Relaxed structures: Fm-3m HfN(100) on P2/c InNbO4(010)

5 cells of HfN(100) on 2 of InNbO4(010), with [031] along [101]; the film is strained by +2.1% and −4.0% in the plane and +0.5% along its normal. The learned potential PET-MAD placed the film on the substrate, for up to three pairs of terminations. DFT then relaxed up to 6 Å on each side of the interface, with the rest of the substrate held and the rest of the film rigid, and the same atoms of each slab alone.

The interface (30 Hf, 16 In, 30 N, 16 Nb and 64 O atoms), relaxed in r2SCAN+rVV10:
156
Lattice="-4.7572 5.1455 0 -4.9411 -5.1455 0 0 0 50.4" pbc="T T F"
O -3.642 -2.862 7.413
O -6.109 0.301 7.411
O -1.26 0.301 7.411
O -3.55 2.283 7.413
In -4.877 -1.278 7.997
In -4.785 3.867 7.997
Nb -7.256 1.291 8.505
Nb -2.406 1.291 8.505
O -6.257 -2.316 9.069
O -8.339 -0.249 9.069
O -3.49 -0.249 9.069
O -6.165 2.829 9.069
O -3.532 -2.855 10.209
O -6.212 0.286 10.209
O -1.363 0.286 10.209
O -3.44 2.29 10.209
Nb -7.296 -1.284 10.698
Nb -2.447 -1.284 10.698
In -4.918 -3.858 11.448
In -4.826 1.287 11.448
O -6.052 -2.074 11.854
O -8.544 -0.5 11.853
O -3.695 -0.5 11.853
O -5.96 3.071 11.854
O -3.737 -3.08 13.193
O -6.007 0.507 13.193
O -1.158 0.507 13.193
O -3.645 2.065 13.193
In -4.872 -1.286 13.564
In -4.78 3.859 13.564
Nb -7.251 1.286 14.371
Nb -2.402 1.286 14.371
O -6.269 -2.259 14.816
O -8.325 -0.314 14.816
O -3.476 -0.314 14.816
O -6.177 2.887 14.816
O -3.522 -2.887 15.991
O -6.223 0.314 15.991
O -1.373 0.314 15.991
O -3.43 2.259 15.991
Nb -7.297 -1.286 16.436
Nb -2.448 -1.286 16.436
In -4.918 -3.859 17.243
In -4.826 1.286 17.243
O -6.053 -2.065 17.615
O -8.54 -0.507 17.615
O -3.691 -0.507 17.615
O -5.961 3.08 17.615
O -3.737 -3.08 18.976
O -6.007 0.507 18.976
O -1.158 0.507 18.976
O -3.645 2.065 18.976
In -4.872 -1.286 19.347
In -4.78 3.859 19.347
Nb -7.251 1.286 20.154
Nb -2.402 1.286 20.154
O -6.269 -2.259 20.6
O -8.325 -0.314 20.6
O -3.476 -0.314 20.6
O -6.177 2.887 20.6
O -3.522 -2.887 21.774
O -6.223 0.314 21.774
O -1.373 0.314 21.774
O -3.43 2.259 21.774
Nb -7.297 -1.286 22.22
Nb -2.448 -1.286 22.22
In -4.918 -3.859 23.027
In -4.826 1.286 23.027
O -6.053 -2.065 23.398
O -8.54 -0.507 23.398
O -3.691 -0.507 23.398
O -5.961 3.08 23.398
O -3.71 -3.05 24.676
O -6.007 0.479 24.699
O -1.151 0.54 24.804
O -3.632 2.078 24.771
In -4.888 -1.307 25.129
In -4.784 3.872 25.113
Nb -7.223 1.323 25.861
Nb -2.429 1.286 25.995
O -8.333 -0.27 26.36
O -3.569 -0.28 26.404
O -6.159 2.889 26.383
O -6.177 -2.264 26.515
O -3.599 -2.953 27.39
O -6.179 0.408 27.471
O -3.385 2.392 27.493
O -1.506 0.217 27.586
Nb -7.316 -1.113 27.923
Nb -2.561 -1.404 27.966
In -5.076 -3.766 28.751
In -4.697 1.32 28.837
O -3.868 -1.002 29.223
O -8.553 -0.384 29.219
O -6.376 2.849 29.371
O -6.312 -1.294 29.554
Hf -4.751 -1.583 31.048
Hf -7.601 -0.621 31.115
Hf -6.55 2.575 31.428
N -3.722 -3.623 31.601
N -2.744 -0.567 31.637
N -5.665 0.417 31.642
Hf -0.758 0.503 31.605
Hf -3.669 1.466 31.611
N -6.676 -2.638 31.7
N -4.58 3.584 31.666
Hf -3.748 -3.631 33.826
N -4.694 -1.589 33.787
N -7.593 -0.558 33.787
Hf -5.65 0.434 33.826
N -0.78 0.475 33.775
N -3.677 1.491 33.792
N -6.55 2.527 33.756
Hf -4.587 3.564 33.85
Hf -6.642 -2.58 33.859
Hf -2.754 -0.584 33.853
N -3.763 -3.643 36.142
Hf -4.698 -1.589 36.108
Hf -7.586 -0.551 36.105
N -5.634 0.465 36.142
Hf -0.777 0.48 36.064
Hf -3.679 1.499 36.068
Hf -6.565 2.523 36.072
N -6.653 -2.61 36.155
N -2.743 -0.56 36.153
N -4.604 3.561 36.151
Hf -3.764 -3.645 38.386
Hf -6.656 -2.616 38.386
N -4.698 -1.587 38.386
N -7.589 -0.558 38.386
Hf -2.74 -0.558 38.386
Hf -5.631 0.471 38.386
N -0.781 0.471 38.386
N -3.673 1.5 38.386
N -6.564 2.53 38.386
Hf -4.606 3.559 38.386
Hf -4.698 -1.589 40.642
Hf -7.589 -0.56 40.642
Hf -0.782 0.469 40.642
Hf -3.673 1.498 40.642
Hf -6.564 2.528 40.642
N -3.763 -3.647 40.661
N -6.654 -2.618 40.661
N -2.738 -0.56 40.661
N -5.629 0.469 40.661
N -4.604 3.557 40.661
Hf -3.762 -3.646 42.809
Hf -6.653 -2.617 42.809
Hf -2.737 -0.559 42.809
Hf -5.628 0.47 42.809
Hf -4.603 3.557 42.809
N -4.695 -1.589 43.015
N -7.586 -0.56 43.015
N -0.779 0.469 43.015
N -3.67 1.498 43.015
N -6.561 2.528 43.015

The strained slab of Fm-3m HfN(100) alone (30 Hf and 30 N atoms), relaxed in r2SCAN+rVV10:
60
Lattice="-4.7572 5.1455 0 -4.9411 -5.1455 0 0 0 25.6" pbc="T T F"
N -3.766 -3.633 7.096
N -6.657 -2.604 7.096
N -2.741 -0.546 7.096
N -5.632 0.483 7.096
N -4.607 3.57 7.096
Hf -4.699 -1.575 7.236
Hf -7.59 -0.546 7.236
Hf -0.783 0.483 7.236
Hf -3.674 1.512 7.236
Hf -6.565 2.541 7.236
N -4.699 -1.574 9.334
N -7.591 -0.545 9.334
N -0.783 0.484 9.334
N -3.674 1.513 9.334
N -6.565 2.542 9.334
Hf -3.766 -3.633 9.463
Hf -6.658 -2.604 9.463
Hf -2.741 -0.545 9.463
Hf -5.633 0.484 9.463
Hf -4.608 3.571 9.463
Hf -4.699 -1.573 11.617
Hf -7.591 -0.544 11.617
Hf -0.783 0.485 11.617
Hf -3.674 1.514 11.617
Hf -6.566 2.543 11.617
N -3.766 -3.631 11.729
N -6.657 -2.602 11.729
N -2.741 -0.544 11.729
N -5.632 0.485 11.729
N -4.607 3.572 11.729
Hf -3.766 -3.631 13.927
Hf -6.658 -2.602 13.927
N -4.699 -1.573 13.927
N -7.591 -0.544 13.927
Hf -2.741 -0.544 13.927
Hf -5.633 0.485 13.927
N -0.783 0.485 13.927
N -3.674 1.514 13.927
N -6.566 2.543 13.927
Hf -4.608 3.573 13.927
N -3.765 -3.633 16.201
N -6.656 -2.604 16.201
Hf -4.7 -1.575 16.182
Hf -7.591 -0.546 16.182
N -2.74 -0.546 16.201
N -5.631 0.483 16.201
Hf -0.784 0.483 16.182
Hf -3.675 1.512 16.182
Hf -6.566 2.541 16.182
N -4.606 3.571 16.201
Hf -3.764 -3.632 18.349
Hf -6.655 -2.603 18.349
Hf -2.739 -0.545 18.349
Hf -5.63 0.484 18.349
Hf -4.605 3.571 18.349
N -4.697 -1.575 18.555
N -7.588 -0.546 18.555
N -0.781 0.483 18.555
N -3.672 1.512 18.555
N -6.563 2.541 18.555
